Relaxed structures: Pnma NaMgF3(001) on F-43m SiGe(110)

1 cell of NaMgF3(001) on 2 of SiGe(110), with [100] along [001]; the film is strained by +3.6% and +1.6% in the plane and −1.9% along its normal. The learned potential PET-MAD placed the film on the substrate, for up to three pairs of terminations. DFT then relaxed up to 6 Å on each side of the interface, with the rest of the substrate held and the rest of the film rigid, and the same atoms of each slab alone.

The interface (42 F, 24 Ge, 4 H, 14 Mg, 14 Na and 24 Si atoms), relaxed in r2SCAN+rVV10:
122
Lattice="0 5.5305 0 -7.8213 0 0 0 0 56" pbc="T T F"
H -7.807 0.519 7.088
H -3.897 0.519 7.088
H -5.859 3.64 7.058
H -1.949 3.64 7.058
Si -7.814 1.399 8.296
Si -3.903 1.399 8.296
Ge -5.858 2.748 8.311
Ge -1.948 2.748 8.311
Ge -7.814 0.002 10.231
Ge -3.903 0.002 10.231
Si -5.86 4.153 10.23
Si -1.95 4.153 10.23
Si -7.819 1.384 12.183
Si -3.908 1.384 12.183
Ge -5.862 2.767 12.185
Ge -1.952 2.767 12.185
Ge -3.911 0 14.139
Ge 0 0 14.139
Si -5.866 4.148 14.139
Si -1.955 4.148 14.139
Si -3.911 1.383 16.094
Si 0 1.383 16.094
Ge -5.866 2.765 16.094
Ge -1.955 2.765 16.094
Ge -3.911 0 18.05
Ge 0 0 18.05
Si -5.866 4.148 18.05
Si -1.955 4.148 18.05
Si -3.911 1.383 20.005
Si 0 1.383 20.005
Ge -5.866 2.765 20.005
Ge -1.955 2.765 20.005
Ge -3.911 0 21.96
Ge 0 0 21.96
Si -5.866 4.148 21.96
Si -1.955 4.148 21.96
Si -3.911 1.383 23.916
Si 0 1.383 23.916
Ge -5.866 2.765 23.916
Ge -1.955 2.765 23.916
Ge -7.817 0.009 25.881
Ge -3.907 0.022 25.887
Si -5.858 4.16 25.869
Si -1.956 4.161 25.867
Si -7.814 1.396 27.839
Ge -5.858 2.77 27.826
Ge -1.945 2.767 27.82
Si -3.904 1.386 27.864
Si -5.87 4.364 29.599
Si -1.934 4.359 29.593
Ge -7.801 0.233 29.924
Ge -3.885 0.183 29.934
F -5.986 3.432 31.134
F -1.945 3.419 31.128
Mg -6.028 1.81 32.298
Mg -2.118 1.811 32.297
F -4.067 2.063 32.491
Na -0.133 4.412 32.477
Na -4.054 4.355 32.562
F -0.154 2.064 32.72
F -5.875 0.139 33.273
F -2.223 0.141 33.274
F -5.864 3.03 33.961
F -2.269 3.033 33.958
F -0.145 4.573 34.707
Na -4.066 1.778 34.843
Na -0.15 2.213 34.991
Mg -6.032 4.709 34.992
Mg -2.079 4.71 34.991
F -4.056 4.872 35.263
F -6.343 0.866 35.976
F -1.767 0.865 35.979
F -6.314 3.645 36.617
F -1.794 3.642 36.614
F -4.058 2.121 37.111
Na -0.144 5.026 37.488
Mg -6.012 1.951 37.581
Mg -2.101 1.952 37.581
Na -4.057 4.403 37.676
F -0.143 1.784 38.05
F -5.624 0.305 38.597
F -2.487 0.304 38.596
F -2.486 3.07 39.149
F -5.628 3.069 39.15
F -0.144 4.553 39.696
Na -4.054 1.639 40.072
Mg -6.011 4.716 40.166
Mg -2.102 4.717 40.166
Na -0.142 2.262 40.258
F -4.058 4.882 40.636
F -6.399 0.831 41.182
F -1.719 0.835 41.179
F -6.4 3.596 41.732
F -1.717 3.599 41.734
F -4.058 2.121 42.279
Mg -6.012 1.951 42.749
Mg -2.101 1.952 42.749
Na -0.144 5.026 42.656
Na -4.057 4.403 42.844
F -0.143 1.784 43.218
F -5.624 0.305 43.765
F -2.487 0.304 43.764
F -5.643 3.092 44.337
F -2.472 3.093 44.336
F -0.145 4.56 44.937
Na -4.056 1.68 45.257
Na -0.145 2.284 45.403
Mg -6.006 4.741 45.375
Mg -2.104 4.741 45.375
F -4.056 4.926 45.834
F -6.311 0.955 46.235
F -1.806 0.957 46.229
F -6.295 3.684 47.038
F -1.82 3.686 47.041
F -4.056 2.274 47.787
Mg -6.043 1.912 47.869
Mg -2.07 1.91 47.866
Na -4.055 4.762 48.113
Na -0.145 5.002 48.239
F -0.147 2.024 48.301
F -5.864 0.318 48.865
F -2.245 0.315 48.868

The strained slab of Pnma NaMgF3(001) alone (42 F, 14 Mg and 14 Na atoms), relaxed in r2SCAN+rVV10:
70
Lattice="0 5.5305 0 -7.8213 0 0 0 0 30.72" pbc="T T F"
F -6.121 3.695 6.665
F -1.944 3.696 6.665
F -4.033 1.942 7.2
Na -4.033 4.58 7.262
Na -0.122 4.775 7.402
Mg -5.952 2.089 7.641
Mg -2.114 2.09 7.642
F -0.122 1.734 7.727
F -5.71 0.321 8.492
F -2.357 0.322 8.492
F -5.688 3.033 9.29
F -2.38 3.033 9.29
F -0.123 4.58 9.684
Na -4.033 1.7 10.112
Mg -5.994 4.78 10.147
Mg -2.074 4.781 10.147
Na -0.123 2.305 10.25
F -4.034 4.971 10.584
F -6.369 0.904 11.177
F -1.701 0.905 11.178
F -6.365 3.704 11.773
F -1.704 3.703 11.773
F -4.037 2.204 12.298
Na -0.123 5.11 12.675
Mg -5.991 2.034 12.768
Mg -2.08 2.035 12.768
Na -4.036 4.487 12.863
F -0.123 1.867 13.237
F -5.603 0.388 13.784
F -2.466 0.387 13.783
F -5.607 3.152 14.337
F -2.465 3.153 14.336
F -0.123 4.636 14.883
Na -4.034 1.723 15.259
Na -0.121 2.346 15.445
Mg -5.99 4.8 15.352
Mg -2.081 4.8 15.353
F -4.037 4.965 15.823
F -6.378 0.914 16.369
F -1.698 0.918 16.366
F -6.38 3.68 16.919
F -1.696 3.682 16.921
F -4.037 2.204 17.466
Na -0.123 5.11 17.843
Mg -5.991 2.034 17.936
Mg -2.08 2.035 17.936
Na -4.036 4.487 18.031
F -0.123 1.867 18.405
F -5.603 0.388 18.952
F -2.466 0.387 18.951
F -5.622 3.175 19.524
F -2.451 3.176 19.523
F -0.125 4.643 20.124
Na -4.035 1.764 20.444
Na -0.124 2.367 20.589
Mg -5.985 4.825 20.562
Mg -2.083 4.825 20.562
F -4.035 5.009 21.021
F -6.29 1.038 21.422
F -1.785 1.041 21.416
F -6.274 3.768 22.226
F -1.799 3.769 22.228
F -4.035 2.357 22.974
Mg -6.022 1.995 23.056
Mg -2.049 1.994 23.053
Na -4.034 4.845 23.3
Na -0.124 5.086 23.426
F -0.126 2.108 23.488
F -5.843 0.402 24.052
F -2.224 0.399 24.055
